Relaxed structures: Fm-3m BaS(100) on Pnnm OsSb2(110)

6 cells of BaS(100) on 4 of OsSb2(110), with [011] along [1-10]; the film is strained by −0.8% and −4.8% in the plane and +1.2% along its normal. The learned potential PET-MAD placed the film on the substrate, for up to three pairs of terminations. DFT then relaxed up to 6 Å on each side of the interface, with the rest of the substrate held and the rest of the film rigid, and the same atoms of each slab alone.

The interface (36 Ba, 40 Os, 36 S and 80 Sb atoms), relaxed in r2SCAN+rVV10:
192
Lattice="0 8.9629 0 -12.9023 0 0 0 0 53.76" pbc="T T F"
Sb -9.679 3.891 6.97
Sb -6.454 3.891 6.97
Sb -3.228 3.891 6.97
Sb -0.003 3.891 6.97
Sb -11.291 8.832 7.92
Sb -8.066 8.832 7.92
Sb -4.84 8.832 7.92
Sb -1.615 8.832 7.92
Os -11.294 2.426 8.606
Os -8.068 2.426 8.606
Os -4.843 2.426 8.606
Os -1.617 2.426 8.606
Os -9.679 6.877 8.702
Os -6.454 6.877 8.702
Os -3.228 6.877 8.702
Os -0.002 6.877 8.702
Sb -11.29 4.96 9.522
Sb -8.064 4.96 9.522
Sb -4.838 4.96 9.522
Sb -1.613 4.96 9.522
Sb -9.677 1.857 10.658
Sb -6.451 1.857 10.658
Sb -3.226 1.857 10.658
Sb 0 1.857 10.658
Sb -9.678 7.958 11.07
Sb -6.452 7.958 11.07
Sb -3.227 7.958 11.07
Sb -0.001 7.958 11.07
Sb -11.29 4.855 12.342
Sb -8.064 4.855 12.342
Sb -4.838 4.855 12.342
Sb -1.613 4.855 12.342
Os -9.677 2.887 13.13
Os -6.451 2.887 13.13
Os -3.226 2.887 13.13
Os 0 2.887 13.13
Os -11.29 7.368 13.13
Os -8.064 7.368 13.13
Os -4.838 7.368 13.13
Os -1.613 7.368 13.13
Sb -11.29 0.919 13.919
Sb -8.064 0.919 13.919
Sb -4.838 0.919 13.919
Sb -1.613 0.919 13.919
Sb -9.677 6.819 15.177
Sb -6.451 6.819 15.177
Sb -3.226 6.819 15.177
Sb 0 6.819 15.177
Sb -9.677 3.968 15.533
Sb -6.451 3.968 15.533
Sb -3.226 3.968 15.533
Sb 0 3.968 15.533
Sb -11.29 0.905 16.791
Sb -8.064 0.905 16.791
Sb -4.838 0.905 16.791
Sb -1.613 0.905 16.791
Os -11.29 3.418 17.58
Os -8.064 3.418 17.58
Os -4.838 3.418 17.58
Os -1.613 3.418 17.58
Os -9.677 7.9 17.58
Os -6.451 7.9 17.58
Os -3.226 7.9 17.58
Os 0 7.9 17.58
Sb -11.29 5.932 18.369
Sb -8.064 5.932 18.369
Sb -4.838 5.932 18.369
Sb -1.613 5.932 18.369
Sb -9.677 2.869 19.627
Sb -6.451 2.869 19.627
Sb -3.226 2.869 19.627
Sb 0 2.869 19.627
Sb -9.677 0.018 19.983
Sb -6.451 0.018 19.983
Sb -3.226 0.018 19.983
Sb 0 0.018 19.983
Sb -11.29 5.918 21.241
Sb -8.064 5.918 21.241
Sb -4.838 5.918 21.241
Sb -1.613 5.918 21.241
Os -9.677 3.95 22.03
Os -6.451 3.95 22.03
Os -3.226 3.95 22.03
Os 0 3.95 22.03
Os -11.29 8.431 22.03
Os -8.064 8.431 22.03
Os -4.838 8.431 22.03
Os -1.613 8.431 22.03
Sb -11.29 1.982 22.818
Sb -8.064 1.982 22.818
Sb -4.838 1.982 22.818
Sb -1.613 1.982 22.818
Sb -9.671 7.828 24.095
Sb -6.452 7.827 24.093
Sb -3.231 7.832 24.098
Sb 0.001 7.841 24.102
Sb -9.668 4.972 24.521
Sb -6.454 4.985 24.492
Sb -3.235 4.972 24.522
Sb 0.001 4.971 24.518
Sb -11.263 1.891 25.577
Sb -8.053 1.89 25.601
Sb -4.857 1.89 25.597
Sb -1.634 1.891 25.573
Os -9.681 8.947 26.425
Os -6.452 8.919 26.412
Os -3.221 8.96 26.436
Os 0.001 0.03 26.481
Os -8.018 4.424 26.538
Os -4.893 4.419 26.537
Os -11.276 4.379 26.58
Os -1.62 4.375 26.584
Sb -11.29 6.991 27.309
Sb -1.616 6.993 27.313
Sb -8.063 6.99 27.386
Sb -4.839 6.988 27.371
Sb 0 2.718 28.02
Sb -3.231 2.832 28.101
Sb -9.679 2.851 28.128
Sb -6.451 2.866 28.158
Ba -8.511 0.458 30.524
Ba -4.221 0.474 30.556
Ba -12.824 5.043 30.588
Ba -12.822 0.514 30.668
Ba -4.212 5.128 30.665
Ba -8.52 5.152 30.677
S -2.037 7.276 30.742
S -6.381 2.888 30.815
S -10.709 7.278 30.765
S -10.619 2.81 30.85
S -2.104 2.79 30.879
S -6.358 7.286 30.896
S -12.819 0.524 33.902
S -8.521 0.531 33.855
S -4.218 0.529 33.867
Ba -10.664 2.766 33.937
Ba -6.37 2.761 33.946
Ba -2.073 2.766 33.942
S -12.819 5.007 33.87
S -8.517 5.006 33.907
S -4.223 5.007 33.903
Ba -2.068 7.248 33.905
Ba -10.671 7.25 33.91
Ba -6.369 7.26 33.953
Ba -12.821 0.525 37.141
Ba -8.52 0.525 37.141
Ba -4.219 0.525 37.141
S -10.67 2.766 37.141
S -6.369 2.766 37.141
S -2.069 2.766 37.141
Ba -12.821 5.007 37.141
Ba -8.52 5.007 37.141
Ba -4.219 5.007 37.141
S -10.67 7.247 37.141
S -6.369 7.247 37.141
S -2.069 7.247 37.141
S -12.821 0.525 40.373
S -8.52 0.525 40.373
S -4.219 0.525 40.373
Ba -10.67 2.766 40.373
Ba -6.369 2.766 40.373
Ba -2.069 2.766 40.373
S -12.821 5.007 40.373
S -8.52 5.007 40.373
S -4.219 5.007 40.373
Ba -10.67 7.247 40.373
Ba -6.369 7.247 40.373
Ba -2.069 7.247 40.373
Ba -12.816 0.53 43.611
Ba -8.515 0.53 43.611
Ba -4.215 0.53 43.611
S -10.666 2.772 43.62
S -6.366 2.772 43.62
S -2.065 2.772 43.62
Ba -12.816 5.011 43.611
Ba -8.515 5.011 43.611
Ba -4.215 5.011 43.611
S -10.666 7.254 43.62
S -6.366 7.254 43.62
S -2.065 7.254 43.62
S -12.815 0.528 46.771
S -8.514 0.528 46.771
S -4.213 0.528 46.771
Ba -10.664 2.767 46.794
Ba -6.363 2.767 46.794
Ba -2.062 2.767 46.794
S -12.815 5.009 46.771
S -8.514 5.009 46.771
S -4.213 5.009 46.771
Ba -10.664 7.248 46.794
Ba -6.363 7.248 46.794
Ba -2.062 7.248 46.794

The strained slab of Fm-3m BaS(100) alone (36 Ba and 36 S atoms), relaxed in r2SCAN+rVV10:
72
Lattice="0 8.9629 0 -12.9023 0 0 0 0 30.24" pbc="T T F"
Ba -12.816 0.427 7.085
Ba -8.513 0.426 7.081
Ba -4.214 0.427 7.087
S -10.666 2.669 7.104
S -6.364 2.669 7.106
S -2.066 2.671 7.105
Ba -12.815 4.908 7.084
Ba -8.515 4.908 7.091
Ba -4.215 4.909 7.086
S -10.667 7.152 7.105
S -6.368 7.152 7.107
S -2.065 7.151 7.103
S -12.827 0.43 10.259
S -8.522 0.431 10.258
S -4.222 0.43 10.259
Ba -10.674 2.669 10.263
Ba -6.371 2.669 10.266
Ba -2.072 2.67 10.264
S -12.823 4.913 10.259
S -8.524 4.912 10.261
S -4.222 4.913 10.259
Ba -2.072 7.149 10.265
Ba -10.673 7.153 10.266
Ba -6.374 7.151 10.265
Ba -12.825 0.426 13.506
Ba -8.524 0.426 13.506
Ba -4.223 0.426 13.506
S -10.675 2.666 13.506
S -6.374 2.666 13.506
S -2.073 2.666 13.506
Ba -12.825 4.907 13.506
Ba -8.524 4.907 13.506
Ba -4.223 4.907 13.506
S -10.675 7.148 13.506
S -6.374 7.148 13.506
S -2.073 7.148 13.506
S -12.825 0.426 16.738
S -8.524 0.426 16.738
S -4.223 0.426 16.738
Ba -10.675 2.666 16.738
Ba -6.374 2.666 16.738
Ba -2.073 2.666 16.738
S -12.825 4.907 16.738
S -8.524 4.907 16.738
S -4.223 4.907 16.738
Ba -10.675 7.148 16.738
Ba -6.374 7.148 16.738
Ba -2.073 7.148 16.738
Ba -12.821 0.43 19.976
Ba -8.52 0.43 19.976
Ba -4.219 0.43 19.976
S -10.671 2.673 19.985
S -6.37 2.673 19.985
S -2.069 2.673 19.985
Ba -12.821 4.912 19.976
Ba -8.52 4.912 19.976
Ba -4.219 4.912 19.976
S -10.671 7.154 19.985
S -6.37 7.154 19.985
S -2.069 7.154 19.985
S -12.819 0.428 23.136
S -8.518 0.428 23.136
S -4.218 0.428 23.136
S -12.819 4.91 23.136
S -8.518 4.91 23.136
S -4.218 4.91 23.136
Ba -10.668 2.667 23.159
Ba -6.367 2.667 23.159
Ba -2.067 2.667 23.159
Ba -10.668 7.149 23.159
Ba -6.367 7.149 23.159
Ba -2.067 7.149 23.159
